Relaxed surfaces of ErScO3 (Pnma)

Miller indices refer to the conventional cell with roughly a = 5.7 Å, b = 7.9 Å, c = 5.4 Å. A slab's termination, or an adsorbate's site, needn't be the most stable one. Unless it was free, the lattice is the bulk crystal's, which may come from another functional.

A (121) slab (16 Er, 48 O and 16 Sc atoms), relaxed in r2SCAN with the first 32 atoms held:
80
Lattice="7.8084 0 0 -0.432 11.0928 0 0 0 25.9567" pbc="T T F"
O 6.059 2.795 10.874
Er 5.997 0.337 11.352
Er 1.93 0.216 11.475
O 5.869 7.701 11.522
Sc 0.216 2.873 11.592
Sc 4.12 2.873 11.592
Sc 0 8.42 11.592
Sc 3.904 8.42 11.592
Er 6.31 5.531 11.709
O 1.939 9.139 11.662
Er 2.243 5.41 11.831
O 2.181 2.952 12.31
O 4.37 4.813 12.435
O 7.677 1.096 12.593
O 0.564 6.66 12.576
O 4.653 10.028 12.771
O 7.276 4.072 13.186
O 4.684 1.911 13.364
O 3.557 7.44 13.381
O -0.25 9.286 13.522
O 2.371 0.055 13.647
Er 1.877 8.69 14.125
Er 5.618 8.569 14.248
O 2.181 4.961 14.295
Sc 0.432 0.134 14.365
Sc 4.336 0.134 14.365
Sc 0.216 5.68 14.365
Sc 4.12 5.68 14.365
O 6.059 6.399 14.435
Er 2.622 2.791 14.482
Er 6.363 2.67 14.604
O 6.301 0.212 15.083
O 6.84 9.523 7.791
O 3.791 2.035 7.929
O 3.962 7.546 8.014
O 7.615 3.592 8.062
O 2.005 5.265 8.147
Er 1.994 3.075 8.629
Er 5.713 2.947 8.772
Sc 0.119 5.466 8.828
O 1.793 10.498 8.802
Sc -0.286 10.988 8.773
Sc 4.069 0.276 8.85
Sc 3.796 5.778 8.893
O 6.086 0.815 9.033
Er 5.845 8.205 9.003
Er 2.221 8.401 9.036
O 5.861 5.622 9.301
O 0.252 7.487 9.572
O 3.578 3.931 9.898
O 4.24 9.504 9.858
O 1.005 1.694 10.006
O 3.099 6.849 10.471
O 0.508 4.694 10.643
O 7.282 10.181 10.62
O 3.859 0.97 10.752
O 0.693 2.037 15.205
O 4.647 3.919 15.337
O 3.612 9.406 15.314
O 1.021 7.25 15.486
O 3.548 1.313 15.951
O -0.119 4.596 16.099
O 0.542 10.169 16.059
O 3.868 6.612 16.385
O 6.067 8.477 16.656
O 6.274 2.192 16.924
Er 1.899 5.699 16.92
Er 6.084 5.895 16.954
Sc 0.483 2.731 17.106
Sc 0.325 8.322 17.064
Sc 4.001 8.633 17.128
Er 6.648 0.06 17.185
Sc 4.407 3.112 17.184
O 2.328 3.601 17.155
Er 2.126 11.025 17.327
O 2.115 8.834 17.809
O 0.158 6.554 17.943
O 4.313 10.508 17.895
O 0.762 0.972 18.028
O 5.089 4.577 18.165

A (100) slab (8 Er, 24 O and 8 Sc atoms), relaxed in r2SCAN:
40
Lattice="5.3664 0 0 0 7.8909 0 0 0 25.9787" pbc="T T F"
O 1.923 4.09 7.95
O 1.923 7.746 7.95
O 4.708 5.918 8.356
Er 2.54 1.973 8.596
Sc 0.105 4.072 8.796
Sc 0.105 7.764 8.796
Er 2.668 5.918 8.946
O 0.473 1.973 8.965
O 3.753 0.574 9.875
O 3.753 3.371 9.875
O 0.945 4.499 10.534
O 0.945 7.337 10.534
Er 5.151 1.973 11.178
O 3.391 5.918 11.173
Sc 2.668 3.979 11.547
Sc 2.668 7.857 11.547
O 1.927 1.973 11.804
Er 0.08 5.918 12.009
O 4.286 0.563 12.692
O 4.286 3.383 12.692
O 1.603 4.508 13.287
O 1.603 7.328 13.287
Er 2.763 1.973 13.97
O 4.611 5.918 14.175
Sc 5.351 0.034 14.432
Sc 5.351 3.912 14.432
O 0.708 1.973 14.806
Er 2.468 5.918 14.801
O 3.628 0.554 15.445
O 3.628 3.392 15.445
O 1.069 4.52 16.104
O 1.069 7.317 16.104
Er 5.352 1.973 17.033
O 3.157 5.918 17.013
Sc 2.788 0.127 17.183
Sc 2.788 3.819 17.183
Er 5.223 5.918 17.383
O 2.025 1.973 17.623
O 4.606 0.145 18.029
O 4.606 3.801 18.029

A (001) slab (8 Er, 24 O and 8 Sc atoms), relaxed in r2SCAN:
40
Lattice="5.6721 0 0 0 7.8909 0 0 0 25.3689" pbc="T T F"
O 4.855 0.173 7.889
O 4.855 3.772 7.889
O 3.109 5.918 8.13
Er 0.14 1.973 8.57
Sc 2.977 3.98 8.643
Sc 2.977 7.856 8.643
Er 5.319 5.918 8.651
O 2.354 1.973 8.778
O 1.141 4.523 9.724
O 1.141 7.314 9.724
O 3.84 4.397 10.41
O 3.84 7.44 10.41
O 5.272 1.973 10.612
Er 2.408 5.918 11.147
Sc 5.654 3.981 11.338
Sc 5.654 7.855 11.338
Er 3.215 1.973 11.533
O 0.294 5.918 12.087
O 1.666 0.623 12.394
O 1.666 3.323 12.394
O 4.502 0.623 12.975
O 4.502 3.323 12.975
O 3.13 5.918 13.282
Er 0.379 1.973 13.835
Sc 2.818 3.981 14.031
Sc 2.818 7.855 14.031
Er 5.244 5.918 14.222
O 2.436 1.973 14.757
O 1.004 4.397 14.959
O 1.004 7.44 14.959
O 3.977 4.523 15.645
O 3.977 7.314 15.645
O 5.19 1.973 16.591
Sc 0.141 3.98 16.726
Er 2.483 5.918 16.718
Sc 0.141 7.856 16.726
Er 2.976 1.973 16.798
O 0.273 5.918 17.239
O 2.019 0.173 17.48
O 2.019 3.772 17.48

A (021) slab (16 Er, 48 O and 16 Sc atoms), relaxed in r2SCAN:
80
Lattice="5.6721 0 0 0 13.3214 0 0 0 28.7237" pbc="T T F"
O 3.024 11.774 7.846
O 1.581 8.368 8.276
O 4.295 8.07 8.467
Sc 2.769 6.837 8.747
Er 3.023 9.849 8.716
O 1.201 5.463 8.816
Sc 2.753 13.196 9.04
Er 2.366 3.593 9.092
O 0.38 2.804 9.248
O 3.774 5.154 9.53
O 3.25 1.789 9.871
Er 0.202 8.124 9.898
Sc 5.61 4.679 10.14
O 1.118 12.972 10.123
O 1.576 10.12 10.435
O 4.006 12.604 10.466
Er 5.359 1.338 10.61
O 4.433 9.734 10.604
O 2.438 7.428 10.736
Sc 5.63 11.372 10.693
O 1.826 4.054 11.27
O 5.347 6.413 11.394
O 4.685 3.495 11.733
Er 3.212 5.747 11.81
Sc 2.792 9.183 11.837
Sc 2.904 2.467 12.051
Er 2.507 12.624 12.159
O 1.139 1.353 12.292
O 0.36 11.839 12.599
O 3.958 0.844 12.704
O 1.155 8.719 13.065
O 3.218 10.876 13.192
Sc 0.044 6.997 13.341
O 3.989 8.199 13.269
Er 0.405 3.736 13.418
O 1.75 5.796 13.526
Sc 0.031 0.314 13.731
Er 5.293 10.134 13.823
O 2.554 3.098 13.959
O 4.649 5.346 14.019
O 1.813 13.175 14.705
O 5.39 2.101 14.765
Er 2.457 8.388 14.9
Sc 2.867 4.886 14.992
O 4.586 12.725 15.198
Er 3.241 1.464 15.305
Sc 2.88 11.525 15.382
O 0.382 7.645 15.532
O 1.153 10.323 15.455
O 3.991 9.802 15.659
O 1.122 4.356 16.02
O 3.196 6.683 16.125
O 3.975 3.847 16.431
Er 5.343 5.897 16.565
Sc 0.068 2.733 16.673
Sc 5.628 9.338 16.887
Er 0.376 12.774 16.914
O 1.849 1.705 16.991
O 2.511 12.108 17.33
O 4.662 1.146 17.454
Sc 2.794 7.149 18.03
O 5.274 11.094 17.987
Er 2.523 3.861 18.114
O 1.597 8.787 18.12
O 1.17 5.917 18.257
O 4.412 8.401 18.288
Sc 2.774 0.521 18.584
O 3.954 5.549 18.601
Er 3.038 10.397 18.826
O 0.414 3.411 18.853
O 0.938 0.046 19.193
O 3.216 2.396 19.475
Er 5.202 1.607 19.632
Sc 5.589 5.325 19.684
O 4.037 13.059 19.908
Er 0.187 8.672 20.008
Sc 5.605 11.684 19.977
O 1.459 10.451 20.256
O 4.417 10.153 20.448
O 0.188 6.747 20.877
